Relaxed surfaces of ZnRuLaSrO6 (P21)

Miller indices refer to the conventional cell with roughly a = 5.6 Å, b = 5.6 Å, c = 9.7 Å, beta = 125.3°. A slab's termination, or an adsorbate's site, needn't be the most stable one. Unless it was free, the lattice is the bulk crystal's, which may come from another functional.

A (011) slab (6 La, 36 O, 6 Ru, 6 Sr and 6 Zn atoms), relaxed in r2SCAN with the first 22 atoms held:
60
Lattice="5.5939 0 0 0.0117 9.6904 0 0 0 29.301" pbc="T T F"
Zn 4.183 3.289 12.34
Zn 1.411 8.063 12.391
O 0.25 4.135 13.243
Sr 4.238 6.383 13.365
O 4.591 1.556 13.462
O 5.344 8.634 13.488
O 2.672 9.316 13.467
O 1.758 6.446 13.594
La 1.415 1.738 13.653
O 2.922 3.889 13.879
Ru 4.202 0.011 14.648
Ru 1.38 4.875 14.635
O 5.442 5.705 15.471
Sr 1.355 8.004 15.649
O 0.14 0.525 15.708
O 3.006 1.199 15.684
O 0.991 3.244 15.698
O 3.836 8.199 15.784
La 4.167 3.364 15.934
O 2.576 5.458 16.099
Zn 4.183 6.527 16.91
Zn 1.4 1.61 16.961
Zn 1.312 4.992 8.377
O 5.109 5.259 8.727
O 0.236 0.982 8.783
O 2.528 6.294 8.848
Sr 4.219 2.948 8.948
O 1.815 3.303 9.031
O 4.658 8.059 8.992
La 1.404 8.371 9.183
O 2.869 0.704 9.342
Ru 4.215 6.516 9.952
Ru 1.378 1.678 10.063
O 5.475 2.536 10.967
O 0.217 6.935 11.027
O 3.056 7.672 11.124
O 1.003 0.047 11.185
O 3.857 4.994 11.179
La 4.163 0.131 11.306
Sr 1.435 4.775 11.272
O 2.607 2.258 11.563
Sr 4.296 9.647 17.802
O 0.173 7.554 17.894
O 2.616 2.86 18.041
O 5.321 2.196 18.104
O 4.552 4.848 18.064
La 1.396 4.966 18.246
O 1.87 0.045 18.293
O 2.861 7.089 18.42
Ru 4.155 3.29 19.278
Ru 1.411 8.124 19.299
Sr 1.28 1.782 20.108
O 2.919 4.453 20.164
O 0.899 6.528 20.191
O 0.076 9.213 20.214
O 0.016 3.892 20.258
La 4.179 6.373 20.278
O 3.718 1.827 20.503
Zn 3.965 0.043 20.833
O 2.776 8.351 20.786

A (10-2) slab (6 La, 36 O, 6 Ru, 6 Sr and 6 Zn atoms), relaxed in r2SCAN:
60
Lattice="5.6009 0 0 0 9.6796 0 0 0 29.3154" pbc="T T F"
Zn 2.65 0.58 8.472
O 3.023 8.457 8.47
O 5.538 3.728 8.713
O 0.889 1.061 8.86
Sr 5.575 8.376 8.876
La 3.073 4.176 9.105
O 1.579 6.15 9.136
O 3.794 1.796 9.274
O 4.304 6.226 9.351
Ru 5.582 2.375 9.979
Ru 2.835 7.267 10.052
O 1.586 3.262 10.78
O 1.341 8.208 10.876
O 4.433 3.609 11.129
La 0.225 5.58 11.162
O 4.038 8.334 11.154
Sr 2.69 0.816 11.425
O 5.593 1.11 11.507
O 2.736 5.912 11.505
Zn 0.03 8.954 12.289
Zn 2.842 3.985 12.398
O 5.562 7.021 13.165
O 2.881 2.206 13.397
O 1.17 4.599 13.418
La 3.012 7.282 13.513
Sr 5.47 2.443 13.567
O 1.65 9.334 13.639
O 4.038 4.864 13.802
O 4.345 9.523 13.925
Ru 0.026 5.645 14.576
Ru 2.827 0.808 14.74
O 1.545 6.609 15.391
O 1.237 1.588 15.514
Sr 2.67 4.01 15.75
O 4.45 6.798 15.677
La 0.211 8.851 15.803
O 3.971 1.854 15.897
O 0.081 4.247 15.919
O 2.762 9.112 16.151
Zn 0.042 2.467 16.918
Zn 2.831 7.179 17.027
O 5.536 0.542 17.811
O 2.792 5.343 17.809
Sr 5.49 5.637 17.892
La 3.025 0.873 18.154
O 1.633 2.844 18.186
O 1.236 7.799 18.159
O 4.141 7.924 18.44
O 4.387 3.191 18.536
Ru 2.782 4.078 19.337
Ru 0.035 8.865 19.264
O 1.504 0.227 19.965
O 0.994 4.656 20.041
O 4.38 0.302 20.181
La 0.273 2.277 20.211
Sr 2.775 7.757 20.441
O 3.69 5.391 20.457
O 2.738 2.724 20.602
Zn 5.45 5.871 20.844
O 0.223 7.675 20.845

A (011) slab (6 La, 36 O, 6 Ru, 6 Sr and 6 Zn atoms, net moment 0.3 μB), relaxed in r2SCAN with the first 20 atoms held:
60
Lattice="5.5939 0 0 0.0117 9.6904 0 0 0 28.5405" pbc="T T F"
Zn 4.183 3.289 12.391
Zn 1.411 8.063 12.441
O 0.25 4.135 13.294
Sr 4.238 6.383 13.416
O 4.591 1.556 13.513
O 5.344 8.634 13.538
O 2.672 9.316 13.518
O 1.758 6.446 13.645
La 1.415 1.738 13.704
O 2.922 3.889 13.929
Ru 4.202 0.011 14.698
Ru 1.38 4.875 14.685
O 5.442 5.705 15.522
O 3.006 1.199 15.735
O 0.991 3.244 15.749
Sr 1.355 8.004 15.7
O 0.14 0.525 15.759
O 3.836 8.199 15.835
La 4.167 3.364 15.985
O 2.576 5.458 16.15
Zn 4.485 0.124 8.344
Zn 1.405 4.981 8.343
O 0.263 1.326 8.385
O 5.215 5.357 8.614
O 2.652 6.276 8.788
O 4.792 8.045 8.771
Sr 4.261 3.204 9.058
O 1.89 3.381 9.144
O 2.932 0.662 9.253
La 1.53 8.265 9.267
Ru 4.296 6.483 9.922
Ru 1.39 1.695 10.047
O 5.508 2.448 10.977
O 0.315 6.905 10.964
O 3.95 4.967 11.073
O 3.157 7.659 11.095
O 0.984 9.663 11.103
Sr 1.491 4.748 11.358
La 4.155 0.156 11.556
O 2.648 2.189 11.562
Zn 4.218 6.476 17.006
Zn 1.402 1.64 17.073
O 0.203 7.403 17.854
O 5.255 2.198 18.033
O 4.678 4.717 17.976
Sr 4.214 9.637 18.02
O 2.625 2.841 18.164
O 1.732 9.688 18.168
La 1.43 4.935 18.392
O 2.946 7.098 18.461
Ru 1.377 8.103 19.288
Ru 4.256 3.21 19.379
O 5.484 8.961 20.087
O 0.276 3.599 20.216
O 3.305 4.565 20.152
Sr 1.372 1.381 20.251
O 3.89 1.766 20.346
O 0.94 6.493 20.253
La 4.21 6.873 20.382
O 2.617 8.685 20.571

A (010) slab (4 La, 24 O, 4 Ru, 4 Sr and 4 Zn atoms), relaxed in r2SCAN with the first 16 atoms held:
40
Lattice="5.5939 0 0 0.0117 7.9079 0 0 0 27.1372" pbc="T T F"
Sr 1.355 0.001 12.02
O 4.603 3.912 12.109
O 3.836 0.082 12.243
Ru 4.214 1.966 12.184
Zn 4.194 5.975 12.195
La 1.427 3.95 12.371
O 0.152 1.772 13.346
O 0.262 6.143 13.421
O 3.018 2.336 13.716
O 2.934 5.575 13.798
Sr 4.25 7.907 14.82
O 1.003 3.996 14.91
Zn 1.411 1.933 14.996
Ru 1.392 5.942 14.984
O 1.769 7.826 15.043
La 4.179 3.958 15.171
O 0.097 6.031 8.031
O 2.948 5.66 8.321
Sr 4.196 7.67 9.228
Ru 1.385 5.903 9.289
O 1.7 0.03 9.434
O 1.038 3.884 9.456
Zn 1.342 1.947 9.624
La 4.227 4.191 9.634
O 5.192 1.73 10.505
O 5.43 6.089 10.618
O 2.667 2.339 11.025
O 2.602 5.603 10.979
O 5.444 6.168 16.146
O 5.479 1.877 16.325
O 2.732 2.285 16.483
O 2.435 5.558 16.657
Sr 1.358 0.123 17.584
Zn 4.118 5.981 17.584
O 4.53 4.039 17.742
La 1.325 3.595 17.806
O 3.876 7.888 17.774
Ru 4.167 1.931 17.923
O 0.081 1.81 18.96
O 2.795 2.23 19.097

A (012) slab (8 La, 48 O, 8 Ru, 8 Sr and 8 Zn atoms), relaxed in r2SCAN with the first 28 atoms held:
80
Lattice="5.5939 0 0 0.0117 13.7119 0 0 0 28.3141" pbc="T T F"
Ru 4.202 3.443 11.788
O 1.746 0.022 11.88
La 4.167 7.032 11.883
O 0.25 11.438 12.319
O 3.006 4.908 12.369
O 0.14 4.281 12.617
O 2.922 11.418 13.001
Sr 1.344 2.176 13.298
O 3.824 2.405 13.361
Zn 1.4 5.721 13.437
O 4.591 9.079 13.386
Ru 1.38 12.599 13.385
La 1.415 9.315 13.505
O 5.442 13.661 13.897
O 2.66 7.261 14.034
O 5.332 6.625 14.28
O 2.576 13.638 14.571
Sr 4.227 4.462 14.915
O 0.991 11.416 14.931
Zn 4.171 1.204 14.98
Ru 4.202 8.018 15.018
O 1.746 4.598 15.11
La 4.167 11.608 15.113
O 0.238 2.302 15.549
O 3.006 9.484 15.6
O 0.14 8.856 15.847
O 2.91 2.282 16.231
Sr 1.344 6.751 16.528
O 4.304 11.556 7.318
O 3.111 4.57 8.069
La 4.146 2.671 8.639
Sr 4.104 9.218 8.602
Ru 4.143 12.733 8.576
O 0.781 2.813 8.684
Zn 4.212 5.911 8.703
O 1.624 9.4 8.748
O 2.895 0.338 8.784
O 0.163 6.988 8.947
O 0.036 13.398 9.491
O 2.934 7.082 9.701
Zn 1.259 1.345 9.918
La 1.481 4.731 10.037
Ru 1.308 8.114 10.089
O 3.857 11.577 10.079
O 4.656 4.597 10.246
Sr 1.375 11.409 10.203
O 2.7 2.671 10.723
O 5.323 9.114 10.679
O 5.31 2.022 11.109
O 2.485 9.169 11.334
O 0.975 6.878 11.642
Zn 4.17 10.345 11.789
Sr 4.23 13.656 11.758
Ru 1.342 3.465 16.587
O 3.823 7.01 16.648
Zn 1.42 10.29 16.609
O 4.613 13.657 16.647
La 1.385 0.132 16.695
O 5.486 4.621 17.069
O 2.762 11.759 17.245
O 5.507 11.264 17.531
O 2.555 4.502 17.828
O 0.874 2.287 18.13
Sr 4.262 9.151 18.054
O 1.762 9.11 18.309
Ru 4.238 12.557 18.322
La 4.04 2.439 18.423
Zn 4.233 5.694 18.351
O 2.922 0.197 18.807
O 0.103 7.153 18.778
O 0.174 13.448 19.229
Sr 1.439 11.331 19.648
O 4.712 4.29 19.701
O 3.917 11.31 19.666
Zn 1.39 1.088 19.765
O 2.757 6.701 19.825
Ru 1.469 7.953 19.798
La 1.352 4.43 19.883
O 2.314 2.53 20.446
O 1.103 9.129 21.017
